Relaxed surfaces of V2O5 (C2/m)

Miller indices refer to the conventional cell with roughly a = 11.5 Å, b = 3.6 Å, c = 4.2 Å, beta = 90.7°. A slab's termination, or an adsorbate's site, needn't be the most stable one. Unless it was free, the lattice is the bulk crystal's, which may come from another functional.

A (511) slab (35 O and 14 V atoms), relaxed in r2SCAN:
49
Lattice="5.6465 0 0 -0.0915 8.9727 0 0 0 29.3511" pbc="T T F"
O 3.528 4.091 7.063
V 3.41 3.668 8.567
O 2.048 2.483 8.7
O 4.952 2.913 9.064
O 3.232 5.105 9.524
V 0.722 2.267 9.819
O 4.607 7.441 10.184
O 0.313 0.733 10.332
O 3.264 0.725 10.583
V 3.847 6.063 10.962
O 1.115 3.181 11.174
V 4.339 8.907 11.275
O 5.02 5.213 11.595
O 2.253 5.522 11.917
O 3.444 7.541 12.252
O 0.712 7.796 12.519
O 4.686 0.963 12.798
V 1.518 4.04 12.75
V 1.909 6.992 13.165
O 2.75 3.212 13.269
O 0.066 3.377 13.65
O 1.14 5.48 14.023
V 4.997 1.773 14.305
O 4.074 5.623 14.421
O 2.284 7.809 14.676
O 0.585 1.022 14.93
V 5.309 4.872 15.046
O 3.52 1.165 15.328
O 4.593 3.268 15.702
O 1.909 3.433 16.082
V 2.659 8.626 16.186
V 3.142 2.605 16.601
O -0.027 5.682 16.553
O 3.856 7.822 16.833
O 1.124 8.076 17.1
O 2.406 1.123 17.434
O 5.286 1.432 17.756
V 0.229 6.71 18.077
O 3.544 3.464 18.177
V 0.813 0.582 18.389
O 1.396 5.92 18.768
O 4.346 5.912 19.019
O -0.039 8.177 19.167
V 3.937 4.378 19.532
O 1.428 1.54 19.827
O 5.354 3.732 20.287
O 2.611 4.162 20.651
V 1.25 2.977 20.784
O 1.131 2.554 22.288

A (311) slab (25 O and 10 V atoms), relaxed in r2SCAN:
35
Lattice="5.6465 0 0 -2.3168 7.0725 0 0 0 27.5516" pbc="T T F"
O -1.856 6.231 7.175
V -2.007 6.165 8.734
O 2.084 5.457 9.135
O 0.263 0.716 9.351
O -0.614 5.221 9.422
O 1.281 3.151 9.602
V 0.841 4.769 10.206
V 0.571 1.879 10.685
O 1.757 1.244 11.518
O 0.098 3.598 11.545
O 1.056 6.027 11.471
O 4.6 1.512 11.59
O 3.04 3.925 11.697
V 4.207 3.258 12.531
V 3.798 0.189 12.685
O 2.736 6.651 13.405
O 3.468 1.959 13.644
O -1.046 4.441 13.776
O 0.087 6.924 13.908
O 0.818 2.232 14.147
V 2.074 1.622 14.867
V -0.652 5.625 15.021
O 0.515 4.958 15.854
O 1.272 0.298 15.962
O 4.115 0.567 16.033
O 3.457 5.285 16.006
O 2.499 2.856 16.081
V 2.984 7.004 16.867
V 2.714 4.114 17.346
O 2.274 5.732 17.949
O 4.169 3.662 18.129
O -0.038 1.094 18.201
O 1.47 3.426 18.417
V -0.085 2.718 18.818
O -0.235 2.652 20.377
